Relaxed surfaces of WSc5Zr2N8 (C2/m)

Miller indices refer to the conventional cell with roughly a = 10.9 Å, b = 6.3 Å, c = 6.3 Å, beta = 125.0°. A slab's termination, or an adsorbate's site, needn't be the most stable one. Unless it was free, the lattice is the bulk crystal's, which may come from another functional.

A (100) slab with O added as an adsorbate (16 N, 1 O, 10 Sc, 2 W and 4 Zr atoms), relaxed in RPBE with the first 16 atoms held:
33
Lattice="0 6.3976 0 -6.3979 0 0 0 0 21.8059" pbc="T T F"
N -3.132 3.199 6.223
N -6.32 0 6.264
N -3.166 0 6.287
N -6.323 3.199 6.288
Zr -4.727 1.614 6.393
Sc -1.558 1.616 6.367
Zr -4.727 4.784 6.393
Sc -1.558 4.782 6.367
Sc -6.362 0 8.531
Sc -3.163 0 8.531
N -4.738 1.623 8.534
N -1.587 1.623 8.528
Sc -6.362 3.199 8.531
W -3.163 3.199 8.531
N -4.738 4.774 8.534
N -1.587 4.774 8.528
N -6.391 0 10.792
N -3.19 0 10.841
Sc -4.793 1.592 10.796
Zr -1.588 1.6 10.779
N -6.39 3.199 10.841
Sc -4.793 4.806 10.796
Zr -1.588 4.798 10.779
N -3.204 3.199 10.861
N -4.841 1.547 13.045
N -1.534 1.545 13.021
Sc -3.228 3.198 12.991
N -4.84 4.85 13.045
N -1.533 4.855 13.021
Sc -3.201 0 13.053
Sc -6.388 3.2 13.054
W -6.362 0.001 13.36
O -6.38 0.002 15.083

A (100) slab (16 N, 10 Sc, 2 W and 4 Zr atoms), relaxed in RPBE with the first 16 atoms held:
32
Lattice="0 6.3976 0 -6.3979 0 0 0 0 21.8059" pbc="T T F"
N -3.132 3.199 6.223
N -6.32 0 6.264
N -3.166 0 6.287
N -6.323 3.199 6.288
Zr -4.727 1.614 6.393
Sc -1.558 1.616 6.367
Zr -4.727 4.784 6.393
Sc -1.558 4.782 6.367
Sc -6.362 0 8.531
Sc -3.163 0 8.531
N -4.738 1.623 8.534
N -1.587 1.623 8.528
Sc -6.362 3.199 8.531
W -3.163 3.199 8.531
N -4.738 4.774 8.534
N -1.587 4.774 8.528
N -6.338 0 10.78
N -3.181 0 10.829
Sc -4.765 1.611 10.78
Zr -1.578 1.599 10.79
N -6.371 3.199 10.83
N -3.184 3.199 10.831
Sc -4.765 4.787 10.779
Zr -1.577 4.799 10.79
W -0.002 0.001 12.799
Sc -3.218 0 13.038
Sc -6.37 3.2 13.038
Sc -3.174 3.198 12.973
N -4.859 1.526 13.058
N -1.529 1.545 13.076
N -4.857 4.871 13.058
N -1.528 4.855 13.076

A (11-1) slab with O added as an adsorbate (16 N, 1 O, 10 Sc, 2 W and 4 Zr atoms), relaxed in RPBE with the first 16 atoms held:
33
Lattice="6.3782 0 0 -0.0027 6.4145 0 0 0 21.8271" pbc="T T F"
N 3.168 0.005 6.304
N 0.005 3.183 6.294
N 3.164 3.184 6.296
N 6.361 6.4 6.294
Zr 1.56 1.59 6.403
Sc 4.779 1.602 6.363
Sc 1.575 4.794 6.363
Sc 4.796 4.811 6.376
W 0 0 8.546
Zr 3.189 0 8.546
N 4.809 1.582 8.546
Sc -0.001 3.207 8.546
Sc 3.188 3.207 8.546
N 1.567 4.833 8.546
N 4.801 4.82 8.538
N 1.574 1.595 8.553
Sc 1.618 1.611 10.797
Sc 4.784 1.619 10.799
N 3.207 3.229 10.833
Sc 1.613 4.823 10.798
Zr 4.785 4.839 10.781
N 0.016 0.019 10.854
N 3.201 0.017 10.862
N 0.012 3.221 10.895
Sc 0.026 0.028 12.975
Zr 0.021 3.218 13.032
Sc 3.199 0.024 13.051
N 1.64 1.662 13.066
N 4.764 1.666 13.054
N 1.639 4.781 13.055
N 4.755 4.778 13.053
W 3.196 3.217 13.348
O 3.196 3.216 15.073

A (11-1) slab (16 N, 10 Sc, 2 W and 4 Zr atoms), relaxed in RPBE with the first 16 atoms held:
32
Lattice="6.3782 0 0 -0.0027 6.4145 0 0 0 21.8271" pbc="T T F"
N 3.168 0.005 6.304
N 0.005 3.183 6.294
N 3.164 3.184 6.296
N 6.361 6.4 6.294
Zr 1.56 1.59 6.403
Sc 4.779 1.602 6.363
Sc 1.575 4.794 6.363
Sc 4.796 4.811 6.376
W 0 0 8.546
Zr 3.189 0 8.546
N 4.809 1.582 8.546
Sc -0.001 3.207 8.546
Sc 3.188 3.207 8.546
N 1.567 4.833 8.546
N 4.801 4.82 8.538
N 1.574 1.595 8.553
N 0.006 0.009 10.833
N 3.19 0.017 10.844
Sc 1.594 1.588 10.782
Sc 4.801 1.587 10.775
N 3.176 3.198 10.81
Sc 1.583 4.844 10.774
Zr 4.773 4.828 10.798
N 0.01 3.211 10.86
W 3.223 3.255 12.805
Sc 0.002 0.005 12.971
Sc 3.19 0.028 13.022
Zr 0.017 3.209 12.995
N 1.644 1.677 13.09
N 4.728 1.7 13.084
N 1.676 4.748 13.085
N 4.756 4.786 13.137
